Relaxed crystal structures

LaThN2 (R-3m), relaxed in r2SCAN:
{"group": "R-3m", "cell": {"a": 3.696, "c": 18.175}, "sites": [["La", "3a", 0, 0, 0], ["Th", "3b", 0, 0, 0.5], ["N", "6c", 0, 0, 0.2417]]}

TaNbN (P4/nmm), relaxed in r2SCAN:
{"group": "P4/nmm", "origin": 2, "cell": {"a": 3.133, "c": 8.002}, "sites": [["Ta", "2c", 0.25, 0.25, 0.1607], ["Nb", "2c", 0.25, 0.25, 0.6012], ["N", "2c", 0.25, 0.25, 0.882]]}

La3Ta2N6 (I4/mmm), relaxed in r2SCAN:
{"group": "I4/mmm", "cell": {"a": 4.07, "c": 20.177}, "sites": [["La", "2a", 0, 0, 0], ["La", "4e", 0, 0, 0.1805], ["Ta", "4e", 0, 0, 0.3988], ["N", "4e", 0, 0, 0.3024], ["N", "8g", 0, 0.5, 0.0861]]}

CeThN2 (R-3m), relaxed in r2SCAN:
{"group": "R-3m", "cell": {"a": 3.649, "c": 17.771}, "sites": [["Ce", "3a", 0, 0, 0], ["Th", "3b", 0, 0, 0.5], ["N", "6c", 0, 0, 0.2469]]}

Th2SbN2 (I4/mmm), relaxed in r2SCAN:
{"group": "I4/mmm", "cell": {"a": 4.051, "c": 13.897}, "sites": [["Th", "4e", 0, 0, 0.3333], ["Sb", "2a", 0, 0, 0], ["N", "4d", 0, 0.5, 0.25]]}
